Relaxed structures from a DFT study of one added water molecule (whole or as two hydroxyls) in amorphous In-Ga-Zn oxide (In:Ga:Zn = 1:2:1)

They can include metastable forms and reference structures, such as a clean host or a free molecule. Learned potentials proposed many of the starting structures, and made any amorphous part.

A periodic cell (Ga36H2In18O100Zn18), relaxed in r2SCAN:
174
Lattice="12.8828 0 0 0 12.8828 0 0 0 12.8828" pbc="T T T"
O 11.4 0.119 0.071
O 3.653 5.635 0.302
Ga 1.15 9.263 0.518
O 3.341 2.698 0.598
O 9.35 6.898 0.791
Ga 4.578 7.254 0.76
O 12.765 5.232 0.861
Zn 4.811 1.399 0.998
O 6.37 6.684 1.007
In 1.716 6.36 1.053
In 10.985 8.145 1.131
O 10.264 10.165 1.162
In 8.157 10.447 1.192
O 8.741 2.014 1.326
Ga 9.354 3.802 1.399
Ga 6.241 4.83 1.449
Zn 12.306 1.053 1.514
O 2.3 10.222 1.531
Ga 2.338 12.028 1.47
O 0.238 8.118 1.659
Ga 5.245 11.212 1.726
O 6.902 12.026 1.654
O 3.208 7.563 1.935
O 4.021 12.593 1.954
O 7.911 4.702 2.185
O 1.065 0.168 2.306
Zn 8.116 6.903 2.29
Zn 3.288 3.862 2.392
O 5.196 9.559 2.484
O 5.918 1.73 2.557
Ga 12.575 4.462 2.603
Ga 7.689 1.3 2.71
O 10.643 3.954 2.717
O 4.997 4.788 2.796
O 1.718 4.992 2.751
O 7.85 8.929 2.784
H 10.404 10.635 2.753
O 12.82 2.591 2.852
Zn 3.293 9.153 2.954
O 11.034 8.022 3.24
O 11.128 0.312 3.384
Ga 1.439 1.712 3.482
Ga 12.775 8.582 3.457
O 3.108 2.341 3.575
O 10.088 10.671 3.684
Zn 12.808 12.17 3.871
Zn 4.694 1.277 4.036
O 8.813 6.531 4.048
Ga 6.247 8.984 3.954
O 8.051 12.853 3.978
In 10.716 2.287 4.051
O 8.509 2.52 4.114
O 0.032 10.307 4.07
Zn 8.268 4.452 4.208
O 12.376 5.478 4.158
Ga 5.178 5.674 4.388
In 9.392 8.821 4.352
O 3.013 10.263 4.443
O 5.129 7.543 4.538
O 1.246 7.875 4.466
Ga 9.744 12.274 4.49
Zn 10.693 6.075 4.729
In 1.509 5.79 4.782
O 0.834 0.738 4.899
O 5.828 10.496 5.036
O 6.688 5.098 5.338
O 3.847 12.82 5.318
O 3.642 5.431 5.375
O 7.575 8.681 5.467
In 1.397 9.712 5.64
O 1.395 3.841 5.682
Ga 4.153 10.941 5.719
O 9.96 0.689 5.828
In 7.773 1.157 5.783
O 5.679 1.879 5.756
O 11.32 2.892 5.943
O 9.419 4.949 5.965
O 10.29 7.722 5.965
O 9.074 11.021 6.046
Ga 2.105 0.314 6.143
In 8.102 6.665 6.107
Ga 7.239 10.651 6.22
In 3.867 7.454 6.389
Zn 6.4 3.567 6.625
O 1.391 11.595 6.636
Ga 0.02 3.49 6.796
In 3.136 3.654 6.802
O 6.742 12.476 6.819
O 1.966 6.606 6.864
O 3.284 9.401 6.944
Ga 4.831 0.639 7.001
Ga 11.334 1.126 7.088
O 12.81 9.202 7.107
O 3.038 1.501 7.252
O 8.034 2.674 7.286
Ga 9.955 3.791 7.287
H 1.358 7.222 7.294
O 0.226 1.711 7.447
Ga 11.13 8.473 7.377
O 4.356 11.614 7.527
O 11.417 12.213 7.627
O 4.911 3.963 7.702
O 5.391 7.072 7.691
O 11.89 4.688 7.759
Ga 9.75 11.41 7.75
O 6.908 9.961 7.914
O 8.057 7.074 8.166
In 0.112 11.012 8.218
O 10.41 2.194 8.301
Ga 6.623 8.247 8.411
O 10.302 9.779 8.438
O 1.898 3.839 8.555
Ga 3.338 10.355 8.684
Zn 5.261 5.415 8.834
O 5.465 0.9 8.866
O 11.16 7.35 8.865
In 6.168 11.73 8.876
O 8.7 12.421 8.925
O 9.431 4.464 9.005
In 8.553 1.655 9.153
In 1.25 1.82 9.237
Ga 12.102 5.828 9.164
O 1.89 11.338 9.288
Ga 8.377 5.842 9.512
O 2.887 8.645 9.624
O 0.921 6.449 9.662
Ga 2.24 5.114 9.818
O 6.773 5.099 10.037
Zn 10.693 3.4 10.104
O 3.842 5.993 10.057
O 5.998 8.324 10.128
O 0.076 9.525 10.077
O 4.505 10.803 10.107
O 12.853 0.104 10.239
Ga 4.564 1.555 10.322
O 12.583 2.758 10.365
Ga 1.271 8.144 10.383
In 10.933 8.835 10.367
O 2.747 1.311 10.533
Ga 4.243 7.732 10.483
O 4.684 3.362 10.676
O 6.957 11.19 10.708
Zn 8.844 11.537 10.722
O 11.535 5.164 10.808
O 7.533 2.154 10.887
O 10.167 1.689 10.978
O 8.897 6.739 11.012
Ga 6.511 3.639 11.112
O 10.475 10.675 11.139
In 0.925 11.416 11.123
Ga 11.918 1.186 11.407
O 2.038 4.301 11.476
Ga 5.944 9.732 11.517
Zn 3.944 11.926 11.593
O 5.109 0.719 11.959
O 11.341 7.622 12.033
In 0.026 4.028 12.052
Ga 10.282 6.009 12.068
Ga 3.826 4.058 12.239
O 1.602 7.931 12.206
O 4.598 8.341 12.178
Zn 8.969 1.328 12.423
Zn 2.092 1.571 12.387
Zn 6.671 12.451 12.359
Zn 7.754 7.392 12.462
O 7.455 9.243 12.547
O 8.622 12.295 12.536
O 2.258 12.4 12.502
O 9.978 4.274 12.656
O 0.225 2.036 12.799
O 5.875 3.895 12.84
O 12.855 10.543 12.768
O 5.174 10.963 12.759
Ga 11.063 11.236 12.777

A periodic cell (Ga36H2In18O100Zn18), relaxed in HSE06:
174
Lattice="12.8828 0 0 0 12.8828 0 0 0 12.8828" pbc="T T T"
O 11.4 0.123 0.083
O 3.636 5.607 0.32
Ga 1.123 9.265 0.504
O 3.344 2.681 0.59
Ga 4.571 7.222 0.746
O 9.353 6.911 0.797
O 12.801 5.222 0.876
Zn 4.808 1.378 0.993
O 6.361 6.669 1.01
In 1.716 6.364 1.068
In 10.971 8.165 1.126
O 10.248 10.176 1.162
In 8.148 10.397 1.207
O 8.754 2.042 1.337
Ga 9.383 3.817 1.413
Ga 2.332 12.019 1.441
Zn 12.327 1.064 1.508
Ga 6.25 4.823 1.453
O 2.272 10.219 1.522
O 6.901 11.954 1.63
O 0.215 8.13 1.65
Ga 5.239 11.181 1.702
O 3.207 7.559 1.916
O 4.02 12.564 1.911
O 7.924 4.705 2.184
O 1.074 0.163 2.295
Zn 8.133 6.887 2.301
Zn 3.299 3.874 2.4
O 5.936 1.713 2.544
O 5.197 9.553 2.499
Ga 12.597 4.459 2.617
Ga 7.716 1.373 2.743
O 10.667 3.938 2.732
O 5.02 4.785 2.811
O 1.729 5.003 2.768
O 7.846 8.902 2.796
H 10.376 10.639 2.765
O 12.845 2.59 2.852
Zn 3.292 9.157 2.927
O 11.025 8.049 3.228
O 11.129 0.322 3.426
Ga 12.766 8.592 3.448
Ga 1.458 1.699 3.467
O 3.121 2.334 3.556
O 10.048 10.677 3.687
Zn 12.818 12.177 3.877
O 8.059 0.01 3.977
Zn 4.717 1.293 4.038
Ga 6.248 8.976 3.965
In 10.726 2.292 4.065
O 8.53 2.541 4.136
O 8.833 6.521 4.062
O 0.029 10.31 4.073
Zn 8.276 4.469 4.222
O 12.387 5.483 4.162
Ga 5.181 5.673 4.405
In 9.394 8.813 4.352
O 3.027 10.232 4.449
O 1.228 7.877 4.453
Ga 9.737 12.287 4.496
O 5.141 7.538 4.557
In 1.513 5.801 4.787
Zn 10.71 6.075 4.759
O 0.871 0.737 4.891
O 5.843 10.478 5.053
O 3.875 12.803 5.293
O 6.696 5.107 5.351
O 3.64 5.443 5.377
O 7.594 8.67 5.472
In 1.404 9.703 5.62
O 1.394 3.873 5.711
Ga 4.163 10.929 5.709
In 7.786 1.145 5.808
O 5.71 1.862 5.752
O 9.952 0.684 5.855
O 11.323 2.887 5.95
O 9.43 4.957 5.988
O 10.301 7.736 5.967
Ga 2.148 0.295 6.115
In 8.121 6.668 6.11
O 9.069 11.037 6.059
Ga 7.245 10.651 6.235
In 3.868 7.456 6.388
Zn 6.399 3.556 6.626
O 1.412 11.588 6.605
Ga 0.015 3.496 6.805
In 3.122 3.645 6.818
O 1.962 6.637 6.842
O 6.741 12.472 6.834
O 3.275 9.392 6.943
Ga 4.847 0.628 6.991
Ga 11.332 1.138 7.102
O 12.816 9.21 7.091
O 3.067 1.503 7.199
O 8.032 2.66 7.3
Ga 9.96 3.799 7.306
H 1.359 7.257 7.262
Ga 11.139 8.485 7.378
O 0.22 1.73 7.467
O 4.344 11.61 7.506
O 11.437 12.224 7.628
O 4.899 3.973 7.677
O 5.364 7.087 7.708
Ga 9.767 11.428 7.749
O 11.889 4.69 7.773
O 6.897 9.956 7.915
O 8.035 7.059 8.162
In 0.127 11.014 8.169
O 10.406 2.204 8.308
Ga 6.615 8.244 8.407
O 10.322 9.797 8.43
O 1.902 3.833 8.568
Ga 3.315 10.355 8.668
Zn 5.24 5.414 8.826
O 5.443 0.877 8.866
O 11.171 7.373 8.87
In 6.13 11.71 8.877
O 8.731 12.441 8.925
O 9.433 4.475 9.011
In 8.562 1.657 9.158
Ga 12.096 5.841 9.169
In 1.212 1.844 9.264
O 1.861 11.331 9.272
Ga 8.355 5.831 9.512
O 2.881 8.648 9.631
O 0.919 6.449 9.663
Ga 2.23 5.112 9.828
O 6.756 5.075 10.011
Zn 10.688 3.42 10.12
O 3.828 5.993 10.054
O 5.99 8.325 10.12
O 0.086 9.524 10.073
O 4.483 10.808 10.075
O 12.849 0.137 10.264
Ga 4.549 1.541 10.318
O 12.573 2.784 10.385
Ga 1.274 8.141 10.386
In 10.963 8.865 10.361
O 2.731 1.32 10.514
Ga 4.239 7.731 10.467
O 4.677 3.342 10.689
O 6.946 11.164 10.688
Zn 8.833 11.548 10.712
O 11.542 5.186 10.816
O 7.54 2.174 10.872
O 10.168 1.717 10.997
O 8.859 6.685 11.032
Ga 6.496 3.636 11.106
O 10.458 10.672 11.148
In 0.896 11.424 11.101
Ga 11.905 1.204 11.428
O 2.029 4.297 11.478
Ga 5.958 9.705 11.514
Zn 3.941 11.906 11.585
O 5.104 0.695 11.943
O 11.302 7.649 12.028
In 0.021 4.042 12.063
Ga 10.277 6.022 12.065
Ga 3.815 4.042 12.243
O 1.587 7.931 12.209
O 4.612 8.301 12.167
Zn 8.946 1.344 12.424
Zn 2.086 1.564 12.371
Zn 6.663 12.408 12.354
Zn 7.742 7.372 12.476
O 7.459 9.228 12.548
O 8.609 12.322 12.507
O 2.243 12.381 12.476
O 10.032 4.296 12.689
O 12.839 10.546 12.743
O 5.158 10.922 12.738
O 0.223 2.049 12.795
O 5.88 3.91 12.835
Ga 11.045 11.248 12.776

A periodic cell (Ga36H2In18O100Zn18), relaxed in r2SCAN:
174
Lattice="12.8828 0 0 0 12.8828 0 0 0 12.8828" pbc="T T T"
O 11.215 0.14 0.07
O 3.603 5.698 0.258
O 3.279 2.709 0.591
Ga 1.14 9.292 0.614
O 9.299 6.901 0.8
Ga 4.55 7.264 0.823
Zn 4.733 1.406 0.939
O 12.689 5.26 0.871
In 1.67 6.369 1.059
O 6.345 6.705 1.077
O 10.231 10.142 1.117
In 8.171 10.511 1.081
In 10.936 8.15 1.174
O 8.712 1.885 1.377
Ga 9.259 3.709 1.389
Ga 6.185 4.815 1.414
Ga 2.28 12.05 1.458
Zn 12.169 1.064 1.569
O 2.363 10.239 1.564
O 0.201 8.134 1.702
Ga 5.255 11.3 1.671
O 6.934 12.096 1.739
O 3.184 7.558 2.003
O 3.975 12.612 1.953
O 7.838 4.634 2.136
O 0.983 0.164 2.249
Zn 8.085 6.94 2.301
Zn 3.202 3.819 2.393
O 5.213 9.651 2.428
Ga 7.545 0.934 2.513
O 5.877 1.71 2.475
Ga 12.476 4.452 2.584
O 10.574 3.924 2.669
O 1.675 4.989 2.716
O 7.976 9.073 2.736
O 4.92 4.76 2.763
O 12.792 2.619 2.853
Zn 3.347 9.192 2.955
O 11.087 0.44 3.276
O 11.033 8.037 3.293
Ga 1.335 1.639 3.469
Ga 12.775 8.626 3.487
O 3.01 2.295 3.574
Ga 6.381 9.086 3.822
Zn 12.552 12.019 3.83
O 0.489 10.31 3.915
Zn 4.653 1.351 3.955
O 8.759 6.496 4
O 8.091 12.827 3.99
In 10.596 2.333 4.081
O 10.673 10.791 4.051
O 8.47 2.586 4.225
Zn 8.21 4.488 4.179
O 12.296 5.433 4.156
Ga 5.13 5.739 4.308
O 5.349 7.591 4.349
In 9.533 9.111 4.358
Ga 9.799 12.282 4.492
O 1.127 7.817 4.574
In 1.448 5.771 4.712
Zn 10.641 6.161 4.694
O 3.349 9.634 4.847
O 0.744 0.637 4.874
O 5.955 10.641 4.865
O 6.608 5.166 5.292
O 3.557 5.788 5.312
O 3.841 12.779 5.311
O 7.647 8.814 5.382
O 5.642 1.975 5.631
Ga 4.313 11.017 5.606
In 7.742 1.184 5.71
O 1.364 3.846 5.668
O 9.972 0.756 5.789
In 1.346 9.624 5.752
O 11.188 3.006 5.996
O 9.325 5.023 5.99
In 8.075 6.778 6.025
O 10.191 7.771 5.952
Ga 2.047 0.286 6.094
In 3.966 7.806 6.054
O 8.986 11.169 6.108
Ga 7.235 10.653 6.193
Zn 6.362 3.652 6.518
O 1.441 11.55 6.635
Ga 12.795 3.55 6.741
In 3.03 3.683 6.848
O 6.507 12.556 6.783
Ga 4.839 0.826 6.899
O 1.526 6.323 7.009
O 12.53 9.379 7.028
Ga 11.261 1.17 7.111
O 3.007 1.513 7.126
Ga 9.644 3.715 7.218
O 7.935 2.684 7.277
H 1.658 7.247 7.341
O 2.577 8.777 7.305
O 0.147 1.782 7.436
H 0.674 5.942 7.357
Ga 10.972 8.494 7.413
O 4.316 10.945 7.448
O 5.329 7.251 7.515
O 4.849 4.034 7.588
O 12.243 5.001 7.686
O 11.356 12.272 7.686
Ga 9.705 11.426 7.79
O 6.963 9.998 7.894
O 7.993 7.12 8.121
In 0.064 11.068 8.186
O 10.308 2.23 8.314
Ga 6.578 8.3 8.382
O 10.136 9.78 8.502
O 1.927 3.808 8.646
Zn 5.168 5.583 8.623
Ga 3.163 10.102 8.708
O 5.178 0.799 8.794
In 5.931 11.649 8.788
O 9.492 4.576 8.926
O 11.083 7.392 8.912
O 8.65 12.439 8.922
In 8.5 1.61 9.203
Ga 12.011 5.868 9.244
In 1.125 1.869 9.256
O 1.833 11.298 9.259
Ga 8.321 5.87 9.447
O 6.681 5.101 9.811
O 0.852 6.433 9.81
Ga 2.2 5.117 9.884
O 2.818 8.664 9.933
O 3.816 6.007 9.993
Zn 10.554 3.43 10.143
O 5.919 8.34 10.09
O 0.028 9.512 10.142
O 4.39 10.777 10.108
O 12.8 0.109 10.255
Ga 4.421 1.584 10.274
O 12.458 2.784 10.373
In 10.879 8.877 10.403
O 2.613 1.318 10.533
Ga 1.174 8.113 10.522
O 4.528 3.388 10.624
Ga 4.217 7.691 10.584
O 6.881 11.196 10.581
O 7.242 2.144 10.693
Zn 8.783 11.459 10.66
O 11.433 5.166 10.845
O 10.054 1.679 10.997
Ga 6.365 3.702 10.951
O 8.76 6.639 11.045
O 10.477 10.751 11.137
In 0.904 11.402 11.098
Ga 11.845 1.199 11.388
O 1.955 4.314 11.538
Ga 5.912 9.757 11.477
Zn 3.88 11.909 11.57
O 4.99 0.75 11.898
O 11.246 7.629 12.048
In 12.809 4.036 12.085
Ga 10.179 5.997 12.11
Zn 6.604 12.577 12.073
Ga 3.772 4.084 12.247
O 4.648 8.348 12.24
O 1.551 7.928 12.33
Zn 1.995 1.582 12.394
Zn 7.685 7.406 12.481
O 7.447 9.27 12.471
O 8.455 12.221 12.484
O 2.224 12.399 12.492
Zn 9.27 1.068 12.639
O 5.796 4.003 12.725
O 9.926 4.227 12.667
O 5.24 11.06 12.719
O 0.113 2.016 12.8
O 0.01 10.607 12.827
Ga 11.097 11.2 12.805

A periodic cell (Ga36H2In18O100Zn18), relaxed in HSE06:
174
Lattice="12.8828 0 0 0 12.8828 0 0 0 12.8828" pbc="T T T"
O 11.204 0.141 0.088
O 3.587 5.679 0.265
O 3.272 2.701 0.584
Ga 1.121 9.293 0.61
O 9.297 6.911 0.8
Ga 4.545 7.238 0.8
Zn 4.712 1.393 0.93
O 12.721 5.248 0.882
In 1.673 6.374 1.075
O 6.338 6.694 1.071
O 10.221 10.145 1.109
In 8.17 10.491 1.069
In 10.923 8.161 1.167
O 8.707 1.877 1.388
Ga 9.27 3.698 1.401
Ga 6.195 4.812 1.407
Ga 2.271 12.038 1.432
Zn 12.175 1.076 1.583
O 2.339 10.233 1.567
O 0.182 8.142 1.696
Ga 5.26 11.296 1.653
O 6.951 12.052 1.762
O 3.969 12.592 1.904
O 3.194 7.557 1.985
O 7.846 4.628 2.128
O 0.992 0.157 2.24
Zn 8.1 6.936 2.308
Zn 3.211 3.834 2.399
O 5.219 9.672 2.442
Ga 7.537 0.892 2.487
O 5.881 1.673 2.457
Ga 12.494 4.443 2.594
O 10.598 3.884 2.667
O 1.688 5.005 2.731
O 7.977 9.064 2.733
O 12.834 2.62 2.838
O 4.942 4.763 2.766
Zn 3.361 9.191 2.936
O 11.102 0.461 3.315
O 11.022 8.05 3.277
Ga 1.358 1.631 3.452
Ga 12.761 8.627 3.482
O 3.027 2.292 3.557
Ga 6.396 9.097 3.823
Zn 12.572 12.032 3.84
O 0.466 10.302 3.931
Zn 4.676 1.374 3.961
O 8.772 6.486 4.009
O 10.642 10.799 4.047
O 8.105 12.865 3.996
In 10.583 2.339 4.107
Zn 8.202 4.506 4.185
O 12.304 5.425 4.16
O 8.493 2.622 4.285
Ga 5.138 5.761 4.302
In 9.54 9.112 4.349
O 5.381 7.606 4.356
Ga 9.801 12.297 4.504
O 1.095 7.812 4.574
In 1.453 5.777 4.72
Zn 10.655 6.155 4.727
O 3.357 9.623 4.84
O 0.787 0.638 4.865
O 5.972 10.629 4.885
O 6.608 5.184 5.296
O 3.554 5.85 5.271
O 3.872 12.759 5.295
O 7.68 8.82 5.381
O 5.662 1.964 5.633
Ga 4.323 10.998 5.601
In 7.754 1.196 5.718
O 1.37 3.869 5.697
In 1.354 9.605 5.737
O 9.97 0.76 5.81
O 11.185 3.012 6.009
O 9.336 5.045 6.022
In 8.098 6.79 6.024
In 3.974 7.811 6.046
O 10.21 7.789 5.952
Ga 2.095 0.261 6.059
O 8.99 11.193 6.128
Ga 7.254 10.653 6.204
Zn 6.35 3.655 6.506
O 1.468 11.537 6.601
Ga 12.787 3.57 6.749
O 6.517 12.56 6.797
Ga 4.864 0.808 6.893
In 3.004 3.627 6.886
O 1.532 6.335 7.012
O 12.544 9.389 7.026
Ga 11.257 1.195 7.125
O 3.035 1.49 7.092
Ga 9.62 3.718 7.233
O 7.926 2.685 7.288
H 1.674 7.255 7.335
O 2.582 8.779 7.286
H 0.686 5.955 7.363
Ga 10.986 8.509 7.416
O 4.304 10.94 7.44
O 0.136 1.812 7.458
O 4.821 4.06 7.543
O 5.304 7.269 7.527
O 12.262 5.02 7.703
O 11.377 12.292 7.684
Ga 9.727 11.446 7.795
O 6.946 9.993 7.889
O 7.973 7.108 8.116
In 0.083 11.091 8.126
O 10.293 2.241 8.323
Ga 6.57 8.297 8.375
O 10.16 9.799 8.5
Zn 5.146 5.584 8.613
O 1.924 3.794 8.672
Ga 3.145 10.098 8.697
O 5.156 0.778 8.793
In 5.896 11.628 8.779
O 9.476 4.576 8.938
O 11.097 7.413 8.917
O 8.69 12.455 8.938
In 8.501 1.611 9.206
O 1.803 11.283 9.246
In 1.078 1.886 9.287
Ga 12.013 5.885 9.256
Ga 8.296 5.86 9.447
O 6.661 5.085 9.794
O 0.853 6.431 9.83
Ga 2.194 5.114 9.896
O 2.815 8.652 9.918
O 3.807 6.004 9.998
O 5.917 8.341 10.082
O 4.369 10.77 10.092
Zn 10.537 3.446 10.167
O 0.044 9.502 10.171
O 12.788 0.131 10.284
Ga 4.395 1.571 10.263
O 12.437 2.802 10.396
In 10.91 8.895 10.4
O 2.589 1.321 10.517
Ga 1.185 8.106 10.537
O 4.518 3.369 10.629
Ga 4.219 7.692 10.565
O 6.871 11.179 10.552
O 7.24 2.152 10.675
Zn 8.779 11.457 10.657
Ga 6.348 3.695 10.942
O 11.433 5.181 10.854
O 10.046 1.692 11.017
O 8.726 6.594 11.057
In 0.872 11.403 11.077
O 10.468 10.741 11.152
Ga 11.828 1.214 11.411
O 1.945 4.302 11.539
Ga 5.921 9.743 11.469
Zn 3.875 11.89 11.568
O 4.975 0.736 11.877
O 11.211 7.642 12.046
Zn 6.587 12.562 12.021
In 12.805 4.045 12.094
Ga 10.165 6.001 12.11
Ga 3.762 4.071 12.247
O 4.657 8.325 12.225
O 1.551 7.926 12.343
Zn 1.981 1.575 12.382
Zn 7.675 7.396 12.487
O 7.448 9.264 12.466
O 8.426 12.217 12.476
O 2.207 12.374 12.467
Zn 9.264 1.048 12.651
O 5.792 4.012 12.715
O 9.949 4.238 12.692
O 5.252 11.047 12.705
O 0.103 2.023 12.799
O 0.004 10.611 12.818
Ga 11.096 11.204 12.809
